Tetragonal Tl2MnSiS4 from first principles

Tl2MnSiS4 was derived from Tl2MnSiSe4 (I-42m; itself a constructed crystal) by replacing Se by S.

Structure relaxed by HSE06 in our DFT code. Relaxed separately: r2SCAN (our DFT code) and the machine-learned potential SevenNet-l3i5.

Computing times, on virtual CPUs of a shared AMD EPYC server
Method | k-points | One run
HSE06 (our DFT code) | 4×3×3 | 53 s on 6 CPUs
r2SCAN (our DFT code) | 4×3×3 | 81 s on 1 CPU
r2SCAN+rVV10 (our DFT code) | 4×3×3 | 25 s on 2 CPUs
MS-B86bl (VASP) | 4×3×3 | not given
HISS (our DFT code) | 3×2×2 | 77 s on 2 CPUs
SevenNet-l3i5 | n/a | under 1 s on 1 CPU
PBEsol+DMFT (w2dynamics) | 6×6×6 | not given
One run is the wall time to compute the 16-atom cell from scratch, at fixed geometry with those k-points, plus any analysis of its bands, orbitals and charges, which differs between methods. Semilocal runs correct the energies, forces and stresses of HISS (our DFT code) for a coarse k-mesh, and a single run's time leaves them out. DMFT's k-points and times are for primitive cells, which can have fewer atoms, and one run covers its bands and all the iterations of its loop.

A machine-learned potential finds that this structure, once disturbed, distorts and gains at least 21 meV per atom. Spin-orbit coupling is left out of the properties listed below, though the crystal holds Tl. The formation energy's elemental references include antiferromagnetic fcc Mn and the S8 molecule. Bulk Tl2MnSiS4 was computed with one antiparallel order, which can lower its symmetry. At its relaxed geometry under PBEsol, the parallel order ends about 25 meV per magnetic atom higher, and no other order was tried.

The crystal is tetragonal, I-42m (No. 121), with a = 7.869 Å, c = 6.323 Å. Its sites are Si 2b (0, 0, 1/2); Mn 2a (0, 0, 0); S 8i (0.349, 0.349, 0.211); Tl 4c (0, 1/2, 0). Mn has 4 S at 2.48 Å; Si has 4 S at 2.14 Å.

Band gap (eV): HSE06 gives 1.48, r2SCAN gives 0.98
Formation energy (eV/atom): HSE06 gives −0.758, r2SCAN gives −0.798, SevenNet-l3i5 gives −0.572
Volume per atom (Å³): HSE06 gives 24.47, r2SCAN gives 24.03, SevenNet-l3i5 gives 24.95
Harmonic-mean electron mass (m_e): HSE06 gives 0.299, r2SCAN gives 0.315

In HSE06 the gap is indirect. PBEsol in our DFT code disagrees on the band gap, giving 0.38 eV. WC in the program GPAW disagrees on the band gap, giving 0.44 eV. Dynamical mean-field theory (PBEsol+DMFT in w2dynamics; U = 6 eV and J = 0.76 eV on Mn d; a static U of 3 eV on S p) describes the paramagnet at 600 K. Such results depend on U and J, and a gap is typically 0.6 eV off. The paramagnet is an insulator, whose states are 23% Mn d just below the gap and 1% just above. It has a gap of about 1.2 eV and unscreened d moments of up to 4.8 μB.

At 0 K, PBEsol in our DFT code finds a vibration that is very soft or unstable.